Relaxed structures from a DFT study of the reaction O-HfBr3* + H2O → O-HfBr2(OH)* + HBr (co-reactant's ligand exchange; following O-H* + HfBr4 → O-HfBr3* + HBr; the grafted Hf is bonded to two O and one OH of the surface) on hydroxylated monoclinic HfO2(-111), with 2.3 terminal OH and 2.3 bridging OH per nm²

They can include metastable forms and reference structures, such as a clean host or a free molecule. Learned potentials proposed many of the starting structures, and made any amorphous part.

A slab (Br3H13Hf37O79), relaxed in r2SCAN+rVV10 with the first 45 atoms held:
132
Lattice="11.8704 0 0 -4.9449 11.0328 0 0 0 27.5" pbc="T T F"
H 5.751 0.775 6.004
H 0.148 4.439 6
H 6.411 8.122 6.001
O 6.536 0.742 6.556
O 0.933 4.409 6.553
O 7.196 8.091 6.554
H 7.313 2.317 6.789
H 1.708 5.995 6.787
H -3.897 9.674 6.787
O 7.827 3.063 7.194
O 2.221 6.74 7.193
O -3.384 10.418 7.194
O 10.59 0.437 7.717
O 4.985 4.115 7.717
O -0.62 7.793 7.717
O 4.18 0.523 7.891
O -1.425 4.201 7.891
O 4.84 7.878 7.891
O 1.743 1.992 8.309
Hf 9.5 2.307 8.263
O 8.008 5.67 8.308
Hf 3.895 5.984 8.263
O 2.403 9.348 8.307
Hf -1.71 9.662 8.263
Hf 6.26 0.164 8.485
O 8.253 0.694 8.528
Hf 3.756 2.563 8.468
Hf 0.655 3.841 8.484
O 2.648 4.372 8.528
Hf -1.849 6.241 8.467
Hf 6.92 7.519 8.484
O -2.957 8.05 8.527
Hf 4.416 9.918 8.467
Hf 0.508 0.409 8.787
Hf 6.774 4.087 8.787
Hf 1.168 7.764 8.787
O 5.817 2.115 9.188
O 0.213 5.793 9.187
O 6.478 9.47 9.187
O -0.555 2.245 9.378
O 5.71 5.923 9.378
O 0.105 9.6 9.378
O 8.502 3.201 9.728
O 2.897 6.879 9.728
O -2.708 10.556 9.728
O 3.707 2.758 10.43
O -1.896 6.455 10.434
O 4.353 10.129 10.431
O 6.613 0.154 10.796
O 1.009 3.845 10.793
O 7.28 7.509 10.791
O 0.188 0.294 10.934
O 6.468 3.971 10.944
O 0.866 7.657 10.944
Hf 5.497 1.976 11.3
Hf -0.116 5.657 11.291
Hf 6.154 9.341 11.292
Hf 6.001 5.957 11.537
O 4.23 0.403 11.608
Hf -0.288 2.288 11.553
O -1.389 4.092 11.586
O 4.878 7.771 11.578
Hf 0.393 9.643 11.59
O 9.617 1.679 11.684
O 4.017 5.359 11.685
Hf 2.909 7.19 11.741
O -1.567 9.028 11.704
Hf -2.685 10.837 11.738
Hf 8.515 3.49 11.763
Hf 8.35 0.118 11.997
Hf 2.771 3.79 11.962
Hf -2.846 7.471 11.987
O 1.754 1.782 12.286
O 8.052 5.465 12.336
O 2.411 9.159 12.349
O 7.231 1.952 12.536
O 1.622 5.643 12.54
O -3.954 9.325 12.497
O 5.176 10.336 12.831
O 4.534 2.941 12.858
O -1.043 6.645 12.864
O 6.004 6.259 13.536
O -0.289 2.574 13.593
O 0.392 9.934 13.658
O 3.191 7.233 13.881
O 8.853 3.527 13.963
O 2.418 3.671 14.018
O -2.344 10.93 13.964
O -3.191 7.341 14.054
O 3.038 10.994 14.104
Hf 1.397 1.66 14.373
Hf 7.756 5.384 14.481
Hf 2.139 9.024 14.506
Hf 1.99 5.585 14.712
O 6.275 8.731 14.694
Hf 7.619 1.95 14.809
Hf 4.531 3.288 14.827
O 6.489 3.811 14.789
Hf -1.103 6.878 14.824
Hf -3.603 9.271 14.812
Hf 5.146 10.54 14.791
O 0.24 0.057 14.911
O 0.034 5.026 14.92
O 5.567 1.424 15.003
Hf 5.023 7.172 15.005
O 0.94 7.394 15.049
Hf -1.275 3.464 15.211
Hf -0.626 10.815 15.192
O 9.677 1.471 15.271
O 4.036 5.308 15.306
O -1.533 8.859 15.348
O -2.347 5.387 15.538
O 3.1 1.859 15.613
O 3.929 8.988 15.579
O 0.567 2.543 16.101
O 6.663 6.365 16.069
O 1.112 9.975 16.121
H 7.183 7.098 16.501
O 7.916 8.636 16.697
O 7.755 2.31 16.806
O 2.033 4.668 16.805
H 1.208 9.76 17.051
H 2.847 5.044 17.175
Hf 2.113 2.641 17.29
H 6.98 2.663 17.264
H 9.111 2.859 17.314
O 10.038 3.301 17.325
H -3.262 8.756 17.355
Br -1.823 11.016 17.796
H -1.242 2.801 17.909
Br 4.664 3.41 17.871
Br 0.85 2.486 19.481

A slab (Br3H13Hf37O79), relaxed in r2SCAN+rVV10 with the first 45 atoms held:
132
Lattice="11.8704 0 0 -4.9449 11.0328 0 0 0 27.5" pbc="T T F"
H 5.751 0.775 6.004
H 0.148 4.439 6
H 6.411 8.122 6.001
O 6.536 0.742 6.556
O 0.933 4.409 6.553
O 7.196 8.091 6.554
H 7.313 2.317 6.789
H 1.708 5.995 6.787
H -3.897 9.674 6.787
O 7.827 3.063 7.194
O 2.221 6.74 7.193
O -3.384 10.418 7.194
O 10.59 0.437 7.717
O 4.985 4.115 7.717
O -0.62 7.793 7.717
O 4.18 0.523 7.891
O -1.425 4.201 7.891
O 4.84 7.878 7.891
O 1.743 1.992 8.309
Hf 9.5 2.307 8.263
O 8.008 5.67 8.308
Hf 3.895 5.984 8.263
O 2.403 9.348 8.307
Hf -1.71 9.662 8.263
Hf 6.26 0.164 8.485
O 8.253 0.694 8.528
Hf 3.756 2.563 8.468
Hf 0.655 3.841 8.484
O 2.648 4.372 8.528
Hf -1.849 6.241 8.467
Hf 6.92 7.519 8.484
O -2.957 8.05 8.527
Hf 4.416 9.918 8.467
Hf 0.508 0.409 8.787
Hf 6.774 4.087 8.787
Hf 1.168 7.764 8.787
O 5.817 2.115 9.188
O 0.213 5.793 9.187
O 6.478 9.47 9.187
O -0.555 2.245 9.378
O 5.71 5.923 9.378
O 0.105 9.6 9.378
O 8.502 3.201 9.728
O 2.897 6.879 9.728
O -2.708 10.556 9.728
O 3.706 2.756 10.432
O -1.898 6.451 10.434
O 4.353 10.124 10.431
O 6.611 0.155 10.796
O 1.01 3.844 10.793
O 7.279 7.507 10.792
O 0.188 0.294 10.934
O 6.469 3.971 10.942
O 0.864 7.655 10.944
Hf 5.493 1.979 11.303
Hf -0.115 5.657 11.291
Hf 6.155 9.339 11.293
Hf 6 5.955 11.539
O 4.23 0.404 11.617
Hf -0.285 2.286 11.552
O -1.388 4.09 11.586
O 4.881 7.77 11.588
Hf 0.391 9.64 11.591
O 9.616 1.679 11.683
O 4.016 5.36 11.678
Hf 2.909 7.189 11.742
O -1.571 9.026 11.696
Hf -2.685 10.837 11.74
Hf 8.517 3.493 11.76
Hf 8.351 0.115 11.988
Hf 2.773 3.792 11.966
Hf -2.846 7.469 11.986
O 1.755 1.783 12.29
O 8.05 5.463 12.339
O 2.412 9.158 12.346
O 7.232 1.956 12.534
O 1.621 5.644 12.538
O -3.955 9.324 12.497
O 5.176 10.339 12.828
O 4.546 2.961 12.862
O -1.048 6.641 12.863
O 6 6.233 13.545
O -0.293 2.568 13.591
O 0.373 9.9 13.655
O 3.191 7.229 13.883
O 8.854 3.538 13.97
O 2.414 3.675 14.017
O -2.349 10.928 13.964
O -3.194 7.337 14.053
O 3.032 10.992 14.093
Hf 1.398 1.66 14.381
Hf 7.756 5.382 14.488
Hf 2.131 9.023 14.504
Hf 1.987 5.585 14.716
O 6.272 8.727 14.683
Hf 7.61 1.93 14.786
Hf 4.529 3.287 14.842
Hf -1.103 6.884 14.822
Hf -3.605 9.271 14.81
Hf 5.148 10.539 14.788
O 0.238 0.054 14.913
O 6.511 3.793 14.858
O 0.026 5.026 14.924
O 5.551 1.407 14.966
Hf 5.019 7.17 15.005
O 0.933 7.398 15.034
Hf -1.274 3.449 15.207
Hf -0.629 10.806 15.194
O 9.671 1.475 15.266
O 4.036 5.308 15.307
O -1.536 8.857 15.346
O 3.096 1.871 15.609
O -2.348 5.405 15.574
O 3.928 8.998 15.572
O 0.545 2.542 16.109
O 6.664 6.37 16.073
O 1.107 9.961 16.137
H 7.18 7.114 16.495
O 7.91 8.626 16.692
O 7.626 1.927 16.829
O 2.027 4.678 16.799
H 1.58 10.46 16.812
H 8.921 2.657 17.231
O 9.761 3.255 17.242
H 2.83 5.061 17.185
H 6.827 2.213 17.293
Hf 2.091 2.652 17.308
H -3.28 8.767 17.358
H 9.504 4.093 17.642
Br 4.685 3.387 17.832
Br -1.88 11.024 17.772
Br 1.075 2.625 19.595

A slab (Br3H13Hf37O79), relaxed in r2SCAN+rVV10 with the first 45 atoms held:
132
Lattice="11.8704 0 0 -4.9449 11.0328 0 0 0 27.5" pbc="T T F"
H 5.751 0.775 6.004
H 0.148 4.439 6
H 6.411 8.122 6.001
O 6.536 0.742 6.556
O 0.933 4.409 6.553
O 7.196 8.091 6.554
H 7.313 2.317 6.789
H 1.708 5.995 6.787
H -3.897 9.674 6.787
O 7.827 3.063 7.194
O 2.221 6.74 7.193
O -3.384 10.418 7.194
O 10.59 0.437 7.717
O 4.985 4.115 7.717
O -0.62 7.793 7.717
O 4.18 0.523 7.891
O -1.425 4.201 7.891
O 4.84 7.878 7.891
O 1.743 1.992 8.309
Hf 9.5 2.307 8.263
O 8.008 5.67 8.308
Hf 3.895 5.984 8.263
O 2.403 9.348 8.307
Hf -1.71 9.662 8.263
Hf 6.26 0.164 8.485
O 8.253 0.694 8.528
Hf 3.756 2.563 8.468
Hf 0.655 3.841 8.484
O 2.648 4.372 8.528
Hf -1.849 6.241 8.467
Hf 6.92 7.519 8.484
O -2.957 8.05 8.527
Hf 4.416 9.918 8.467
Hf 0.508 0.409 8.787
Hf 6.774 4.087 8.787
Hf 1.168 7.764 8.787
O 5.817 2.115 9.188
O 0.213 5.793 9.187
O 6.478 9.47 9.187
O -0.555 2.245 9.378
O 5.71 5.923 9.378
O 0.105 9.6 9.378
O 8.502 3.201 9.728
O 2.897 6.879 9.728
O -2.708 10.556 9.728
O 3.707 2.755 10.43
O -1.897 6.461 10.435
O 4.355 10.135 10.438
O 6.618 0.15 10.803
O 1.011 3.847 10.779
O 7.278 7.509 10.803
O 0.191 0.291 10.934
O 6.471 3.972 10.943
O 0.866 7.661 10.946
Hf 5.503 1.974 11.306
Hf -0.118 5.656 11.29
Hf 6.134 9.355 11.322
Hf -0.283 2.286 11.514
Hf 6.002 5.959 11.539
O 4.229 0.406 11.612
O -1.394 4.092 11.567
O 4.878 7.769 11.593
Hf 0.396 9.644 11.588
O 9.627 1.68 11.692
O 4.015 5.368 11.669
Hf 2.906 7.194 11.74
O -1.573 9.023 11.697
Hf -2.679 10.835 11.736
Hf 8.507 3.483 11.762
Hf 8.371 0.111 12.029
Hf 2.779 3.802 11.952
Hf -2.847 7.46 11.99
O 1.752 1.788 12.277
O 8.051 5.461 12.344
O 2.416 9.168 12.361
O 7.229 1.943 12.537
O 1.616 5.643 12.527
O -3.947 9.316 12.511
O 4.55 2.982 12.855
O -1.056 6.633 12.874
O 5.169 10.32 12.875
O -0.275 2.635 13.547
O 6.003 6.228 13.55
O 0.363 9.887 13.651
O 8.836 3.526 13.942
O 3.181 7.21 13.867
O 2.421 3.688 14.006
O -2.323 10.94 13.955
O -3.199 7.32 14.08
O 3.06 11.014 14.153
Hf 1.416 1.675 14.354
Hf 7.756 5.365 14.493
Hf 2.127 9.018 14.507
Hf 1.991 5.598 14.708
O 6.275 8.742 14.738
O 0.246 0.086 14.762
Hf 4.516 3.29 14.837
Hf -1.109 6.864 14.836
Hf -3.606 9.291 14.752
O 5.497 1.41 14.916
Hf 7.585 1.932 14.858
O 6.505 3.79 14.904
O 0.035 5.041 14.899
Hf 5.135 10.562 14.925
Hf 5.01 7.177 15
O 0.922 7.407 15.041
Hf -1.252 3.436 15.087
Hf -0.617 10.788 15.194
O 4.03 5.316 15.321
O 9.693 1.567 15.369
O -1.568 8.847 15.36
O 3.9 8.944 15.549
O 3.057 1.897 15.622
O -2.337 5.328 15.581
O 0.498 2.549 16.088
O 6.666 6.374 16.08
O 1.127 9.993 16.137
H 7.165 7.083 16.538
O 7.861 8.878 16.741
H 1.638 10.616 16.678
O 7.466 1.675 16.813
O 1.991 4.692 16.8
H 6.605 9.836 17.119
O 5.779 10.417 17.076
H 2.796 5.07 17.188
H 6.688 1.941 17.318
Hf 2.063 2.669 17.296
H -3.27 9.018 17.346
H 10.936 0.227 17.496
Br 3.127 0.03 17.801
Br 4.621 3.41 17.864
Br 0.848 2.457 19.488

A slab (Br3H13Hf37O79), relaxed in r2SCAN+rVV10 with the first 45 atoms held:
132
Lattice="11.8704 0 0 -4.9449 11.0328 0 0 0 27.5" pbc="T T F"
H 5.751 0.775 6.004
H 0.148 4.439 6
H 6.411 8.122 6.001
O 6.536 0.742 6.556
O 0.933 4.409 6.553
O 7.196 8.091 6.554
H 7.313 2.317 6.789
H 1.708 5.995 6.787
H -3.897 9.674 6.787
O 7.827 3.063 7.194
O 2.221 6.74 7.193
O -3.384 10.418 7.194
O 10.59 0.437 7.717
O 4.985 4.115 7.717
O -0.62 7.793 7.717
O 4.18 0.523 7.891
O -1.425 4.201 7.891
O 4.84 7.878 7.891
O 1.743 1.992 8.309
Hf 9.5 2.307 8.263
O 8.008 5.67 8.308
Hf 3.895 5.984 8.263
O 2.403 9.348 8.307
Hf -1.71 9.662 8.263
Hf 6.26 0.164 8.485
O 8.253 0.694 8.528
Hf 3.756 2.563 8.468
Hf 0.655 3.841 8.484
O 2.648 4.372 8.528
Hf -1.849 6.241 8.467
Hf 6.92 7.519 8.484
O -2.957 8.05 8.527
Hf 4.416 9.918 8.467
Hf 0.508 0.409 8.787
Hf 6.774 4.087 8.787
Hf 1.168 7.764 8.787
O 5.817 2.116 9.188
O 0.213 5.793 9.187
O 6.478 9.47 9.187
O -0.556 2.245 9.378
O 5.71 5.923 9.378
O 0.104 9.6 9.378
O 8.502 3.201 9.728
O 2.897 6.879 9.728
O -2.708 10.556 9.728
O 3.706 2.757 10.43
O -1.896 6.455 10.434
O 4.353 10.129 10.431
O 6.613 0.154 10.796
O 1.009 3.844 10.793
O 7.28 7.509 10.791
O 0.188 0.294 10.933
O 6.468 3.971 10.944
O 0.865 7.657 10.945
Hf 5.497 1.977 11.3
Hf -0.116 5.657 11.291
Hf 6.154 9.341 11.291
Hf 6.001 5.957 11.537
O 4.23 0.403 11.609
Hf -0.288 2.288 11.553
O -1.389 4.091 11.586
O 4.878 7.771 11.577
Hf 0.393 9.642 11.592
O 9.617 1.679 11.684
O 4.017 5.358 11.684
Hf 2.91 7.19 11.741
O -1.568 9.028 11.704
Hf -2.685 10.837 11.738
Hf 8.515 3.491 11.763
Hf 8.35 0.118 11.996
Hf 2.771 3.79 11.962
Hf -2.847 7.471 11.987
O 1.754 1.782 12.286
O 8.052 5.465 12.336
O 2.411 9.159 12.348
O 7.231 1.952 12.535
O 1.622 5.643 12.54
O -3.954 9.325 12.497
O 5.176 10.337 12.83
O 4.535 2.942 12.858
O -1.044 6.644 12.864
O 6.003 6.258 13.536
O -0.289 2.575 13.593
O 0.39 9.931 13.661
O 3.193 7.233 13.881
O 8.853 3.527 13.963
O 2.418 3.671 14.017
O -2.344 10.931 13.964
O -3.192 7.34 14.053
O 3.039 10.995 14.102
Hf 1.397 1.66 14.373
Hf 7.755 5.384 14.481
Hf 2.139 9.024 14.506
Hf 1.99 5.585 14.712
O 6.274 8.731 14.694
Hf 7.619 1.949 14.807
Hf 4.531 3.288 14.827
O 6.489 3.81 14.792
Hf -1.103 6.878 14.824
Hf -3.603 9.271 14.811
Hf 5.146 10.54 14.79
O 0.24 0.057 14.91
O 0.034 5.026 14.921
O 5.566 1.425 15.003
Hf 5.023 7.172 15.005
O 0.939 7.393 15.041
Hf -1.275 3.464 15.211
Hf -0.626 10.814 15.193
O 9.677 1.471 15.27
O 4.036 5.308 15.307
O -1.535 8.859 15.346
O -2.347 5.387 15.538
O 3.1 1.86 15.613
O 3.928 8.991 15.581
O 0.566 2.542 16.101
O 6.664 6.365 16.069
O 1.11 9.971 16.118
H 7.183 7.099 16.5
O 7.915 8.637 16.696
O 7.75 2.295 16.808
O 2.032 4.667 16.805
H 1.285 9.88 17.056
H 2.845 5.046 17.176
Hf 2.112 2.641 17.29
H 6.975 2.649 17.264
H 9.109 2.852 17.314
O 10.033 3.298 17.324
H -3.262 8.755 17.353
Br -1.821 11.018 17.797
H -1.245 2.802 17.911
Br 4.663 3.41 17.874
Br 0.848 2.487 19.481

A slab (Br2H12Hf37O79), relaxed in r2SCAN+rVV10 with the first 45 atoms held:
130
Lattice="11.8704 0 0 -4.9449 11.0328 0 0 0 27.5" pbc="T T F"
H 5.751 0.775 6.004
H 0.148 4.439 6
H 6.411 8.122 6.001
O 6.536 0.742 6.556
O 0.933 4.409 6.553
O 7.196 8.091 6.554
H 7.313 2.317 6.789
H 1.708 5.995 6.787
H -3.897 9.674 6.787
O 7.827 3.063 7.194
O 2.221 6.74 7.193
O -3.384 10.418 7.194
O 10.59 0.437 7.717
O 4.985 4.115 7.717
O -0.62 7.793 7.717
O 4.18 0.523 7.891
O -1.425 4.201 7.891
O 4.84 7.878 7.891
O 1.743 1.992 8.309
Hf 9.5 2.307 8.263
O 8.008 5.67 8.308
Hf 3.895 5.984 8.263
O 2.403 9.348 8.307
Hf -1.71 9.662 8.263
Hf 6.26 0.164 8.485
O 8.253 0.694 8.528
Hf 3.756 2.563 8.468
Hf 0.655 3.841 8.484
O 2.648 4.372 8.528
Hf -1.849 6.241 8.467
Hf 6.92 7.519 8.484
O -2.957 8.05 8.527
Hf 4.416 9.918 8.467
Hf 0.508 0.409 8.787
Hf 6.774 4.087 8.787
Hf 1.168 7.764 8.787
O 5.817 2.115 9.188
O 0.213 5.793 9.187
O 6.478 9.47 9.187
O -0.555 2.245 9.378
O 5.71 5.923 9.378
O 0.105 9.6 9.378
O 8.502 3.201 9.728
O 2.897 6.879 9.728
O -2.708 10.556 9.728
O 3.714 2.772 10.442
O -1.888 6.467 10.43
O 4.348 10.128 10.431
O 6.617 0.178 10.816
O 1.023 3.843 10.803
O 7.276 7.509 10.777
O 0.185 0.297 10.936
O 0.867 7.656 10.948
O 6.467 3.966 10.952
Hf 5.486 1.988 11.324
Hf -0.106 5.656 11.289
Hf 6.153 9.335 11.281
O -1.39 4.096 11.537
Hf 5.998 5.959 11.534
O 4.219 0.406 11.582
Hf -0.294 2.296 11.554
O 4.875 7.765 11.58
Hf 0.391 9.653 11.585
O 9.609 1.68 11.679
Hf 8.52 3.508 11.744
O 4.018 5.35 11.703
Hf 2.906 7.183 11.747
O -1.563 9.03 11.71
Hf -2.692 10.839 11.745
Hf 8.353 0.117 12.007
Hf 2.781 3.776 12.001
Hf -2.844 7.474 11.972
O 1.734 1.786 12.304
O 8.049 5.488 12.313
O 2.407 9.158 12.348
O -3.963 9.311 12.482
O 7.242 1.97 12.597
O 1.619 5.633 12.554
O 5.17 10.317 12.823
O 4.532 2.898 12.911
O -1.044 6.634 12.864
O 6.013 6.25 13.538
O -0.322 2.616 13.598
O 0.404 10.002 13.643
O 8.893 3.581 13.865
O 3.182 7.231 13.883
O -2.364 10.892 13.929
O 2.423 3.673 14.066
O -3.173 7.345 14.052
O 3.036 10.999 14.118
Hf 1.353 1.651 14.379
Hf 7.775 5.402 14.463
Hf 2.136 9.04 14.502
Hf 1.968 5.584 14.727
O 6.289 8.711 14.691
Hf 7.675 2.015 14.768
O 6.512 3.824 14.824
Hf -1.095 6.884 14.822
Hf -3.591 9.272 14.796
Hf 5.152 10.497 14.779
O 0.234 0.042 14.913
Hf 4.538 3.295 14.928
O 0.008 5.03 14.959
Hf 5.018 7.161 15.001
O 0.932 7.412 15.044
O 9.716 1.426 15.182
O 5.668 1.457 15.18
Hf -1.355 3.434 15.23
Hf -0.629 10.843 15.186
O 4.047 5.324 15.319
O -1.516 8.89 15.363
O 3.08 1.738 15.526
O -2.346 5.417 15.573
O 3.93 8.97 15.576
O 0.544 2.557 16.133
O 6.683 6.367 16.074
O 1.1 9.954 16.132
O 8.616 3.043 16.457
H 7.196 7.106 16.495
O 7.946 8.687 16.701
O 2.053 4.717 16.809
H 8.19 3.792 16.89
H 0.989 9.465 16.952
H 2.9 5.066 17.129
Hf 2.19 2.685 17.25
O 4.235 3.312 17.177
H -3.217 8.803 17.342
H 4.798 2.663 17.618
Br 3.34 0.088 17.875
Br 1.389 2.704 19.627

A slab (Br2H12Hf37O79), relaxed in r2SCAN+rVV10 with the first 45 atoms held:
130
Lattice="11.8704 0 0 -4.9449 11.0328 0 0 0 27.5" pbc="T T F"
H 5.751 0.775 6.004
H 0.148 4.439 6
H 6.411 8.122 6.001
O 6.536 0.742 6.556
O 0.933 4.409 6.553
O 7.196 8.091 6.554
H 7.313 2.317 6.789
H 1.708 5.995 6.787
H -3.897 9.674 6.787
O 7.827 3.063 7.194
O 2.221 6.74 7.193
O -3.384 10.418 7.194
O 10.59 0.437 7.717
O 4.985 4.115 7.717
O -0.62 7.793 7.717
O 4.18 0.523 7.891
O -1.425 4.201 7.891
O 4.84 7.878 7.891
O 1.743 1.992 8.309
Hf 9.5 2.307 8.263
O 8.008 5.67 8.308
Hf 3.895 5.984 8.263
O 2.403 9.348 8.307
Hf -1.71 9.662 8.263
Hf 6.26 0.164 8.485
O 8.253 0.694 8.528
Hf 3.756 2.563 8.468
Hf 0.655 3.841 8.484
O 2.648 4.372 8.528
Hf -1.849 6.241 8.467
Hf 6.92 7.519 8.484
O -2.957 8.05 8.527
Hf 4.416 9.918 8.467
Hf 0.508 0.409 8.787
Hf 6.774 4.087 8.787
Hf 1.168 7.764 8.787
O 5.817 2.115 9.188
O 0.213 5.793 9.187
O 6.478 9.47 9.187
O -0.555 2.245 9.378
O 5.71 5.923 9.378
O 0.105 9.6 9.378
O 8.502 3.201 9.728
O 2.897 6.879 9.728
O -2.708 10.556 9.728
O 3.702 2.763 10.433
O -1.896 6.452 10.438
O 4.354 10.125 10.433
O 6.608 0.156 10.795
O 1.015 3.848 10.792
O 7.28 7.496 10.792
O 0.188 0.29 10.931
O 6.473 3.975 10.943
O 0.869 7.657 10.949
Hf 5.484 1.984 11.316
Hf -0.112 5.657 11.294
Hf 6.151 9.338 11.296
Hf -0.28 2.289 11.51
Hf 6.002 5.953 11.543
O 4.221 0.404 11.616
O -1.387 4.092 11.582
O 4.884 7.773 11.603
Hf 0.391 9.643 11.588
O 9.622 1.681 11.672
O 4.016 5.373 11.678
Hf 2.908 7.199 11.745
O -1.575 9.015 11.689
Hf -2.686 10.823 11.74
Hf 8.51 3.486 11.763
Hf 8.35 0.124 11.988
Hf 2.79 3.796 11.983
Hf -2.846 7.456 11.995
O 1.744 1.782 12.287
O 8.054 5.455 12.357
O 2.419 9.175 12.354
O 7.227 1.951 12.532
O 1.628 5.645 12.541
O -3.963 9.298 12.495
O 5.187 10.359 12.84
O 4.55 2.985 12.865
O -1.048 6.636 12.878
O -0.309 2.585 13.559
O 6.011 6.223 13.554
O 0.369 9.9 13.637
O 3.186 7.247 13.885
O -2.381 10.875 13.928
O 8.842 3.503 13.954
O 2.423 3.678 14.045
O -3.187 7.313 14.086
O 3.077 11.031 14.102
Hf 1.395 1.633 14.359
Hf 7.759 5.361 14.51
Hf 2.114 9.049 14.517
Hf 2.001 5.608 14.716
O 6.263 8.753 14.685
Hf 7.574 1.923 14.844
Hf -1.103 6.867 14.841
Hf -3.607 9.264 14.801
Hf 5.145 10.557 14.805
O 0.224 0.067 14.916
O 5.522 1.413 14.893
Hf 4.515 3.285 14.899
O 0.043 5.041 14.903
O 6.517 3.785 14.963
Hf 5.019 7.182 14.996
O 0.929 7.418 15.045
Hf -1.229 3.425 15.106
Hf -0.64 10.81 15.186
O 4.049 5.34 15.303
O -1.537 8.855 15.358
O 9.676 1.556 15.451
O 3.068 1.746 15.519
O -2.329 5.315 15.588
O 3.933 9.02 15.567
O 0.563 2.575 16.088
O 6.674 6.397 16.074
O 1.122 10.036 16.117
H 7.184 7.132 16.506
H 1.598 10.758 16.587
O 7.917 8.707 16.708
O 7.313 1.423 16.787
O 2.059 4.719 16.788
H 2.894 5.078 17.126
Hf 2.202 2.685 17.244
O 4.237 3.294 17.152
H 8.101 1.39 17.337
H -3.252 8.829 17.356
H 4.88 2.723 17.594
Br 3.273 0.089 17.844
Br 1.357 2.717 19.606

A slab (Br2H12Hf37O79), relaxed in r2SCAN+rVV10 with the first 45 atoms held:
130
Lattice="11.8704 0 0 -4.9449 11.0328 0 0 0 27.5" pbc="T T F"
H 5.751 0.775 6.004
H 0.148 4.439 6
H 6.411 8.122 6.001
O 6.536 0.742 6.556
O 0.933 4.409 6.553
O 7.196 8.091 6.554
H 7.313 2.317 6.789
H 1.708 5.995 6.787
H -3.897 9.674 6.787
O 7.827 3.063 7.194
O 2.221 6.74 7.193
O -3.384 10.418 7.194
O 10.59 0.437 7.717
O 4.985 4.115 7.717
O -0.62 7.793 7.717
O 4.18 0.523 7.891
O -1.425 4.201 7.891
O 4.84 7.878 7.891
O 1.743 1.992 8.309
Hf 9.5 2.307 8.263
O 8.008 5.67 8.308
Hf 3.895 5.984 8.263
O 2.403 9.348 8.307
Hf -1.71 9.662 8.263
Hf 6.26 0.164 8.485
O 8.253 0.694 8.528
Hf 3.756 2.563 8.468
Hf 0.655 3.841 8.484
O 2.648 4.372 8.528
Hf -1.849 6.241 8.467
Hf 6.92 7.519 8.484
O -2.957 8.05 8.527
Hf 4.416 9.918 8.467
Hf 0.508 0.409 8.787
Hf 6.774 4.087 8.787
Hf 1.168 7.764 8.787
O 5.817 2.115 9.188
O 0.213 5.793 9.187
O 6.478 9.47 9.187
O -0.555 2.245 9.378
O 5.71 5.923 9.378
O 0.105 9.6 9.378
O 8.502 3.201 9.728
O 2.897 6.879 9.728
O -2.708 10.556 9.728
O 3.7 2.762 10.433
O -1.899 6.449 10.437
O 4.354 10.12 10.433
O 6.607 0.154 10.795
O 1.014 3.846 10.792
O 7.278 7.497 10.794
O 0.191 0.29 10.932
O 6.473 3.975 10.941
O 0.867 7.657 10.947
Hf 5.484 1.983 11.314
Hf -0.113 5.657 11.293
Hf 6.152 9.336 11.298
Hf -0.279 2.287 11.512
Hf 6.001 5.951 11.544
O 4.222 0.405 11.619
O -1.386 4.091 11.59
O 4.886 7.772 11.613
Hf 0.39 9.642 11.59
O 9.622 1.68 11.668
O 4.014 5.373 11.673
Hf 2.906 7.198 11.744
O -1.577 9.017 11.686
Hf -2.685 10.824 11.741
Hf 8.51 3.485 11.761
Hf 8.35 0.122 11.986
Hf 2.789 3.797 11.983
Hf -2.847 7.457 11.996
O 1.748 1.783 12.293
O 8.051 5.454 12.358
O 2.416 9.173 12.355
O 7.229 1.951 12.529
O 1.627 5.646 12.535
O -3.96 9.3 12.5
O 5.191 10.362 12.837
O 4.554 2.994 12.86
O -1.05 6.645 12.872
O -0.306 2.568 13.56
O 5.999 6.198 13.559
O 0.363 9.892 13.64
O 3.18 7.242 13.885
O -2.378 10.885 13.938
O 8.836 3.501 13.953
O 2.425 3.682 14.049
O -3.195 7.307 14.086
O 3.078 11.024 14.094
Hf 1.399 1.632 14.367
Hf 7.756 5.355 14.513
Hf 2.106 9.047 14.52
Hf 1.995 5.61 14.716
O 6.261 8.745 14.676
Hf 7.573 1.911 14.841
Hf -1.108 6.862 14.837
Hf -3.608 9.262 14.806
Hf 5.145 10.553 14.801
O 0.226 0.062 14.923
O 5.523 1.402 14.865
Hf 4.522 3.276 14.894
O 0.031 5.035 14.858
O 6.522 3.777 14.998
Hf 5.011 7.178 14.991
Hf -1.232 3.424 15.098
O 0.924 7.414 15.054
Hf -0.64 10.807 15.196
O 4.035 5.346 15.337
O -1.541 8.847 15.349
O 9.683 1.553 15.438
O 3.082 1.774 15.534
O -2.331 5.312 15.591
O 3.93 9.017 15.566
O 0.557 2.579 16.09
O 6.658 6.386 16.082
O 1.114 10.037 16.122
H 7.173 7.13 16.5
H 1.603 10.772 16.571
O 7.899 8.66 16.7
O 7.346 1.329 16.759
O 1.941 4.769 16.801
O 4.222 3.25 17.107
Hf 2.198 2.716 17.236
H 2.68 5.223 17.229
H 8.138 1.283 17.3
H -3.287 8.803 17.361
H 4.702 3.905 17.621
Br 3.093 0.041 17.795
Br 1.508 2.862 19.645
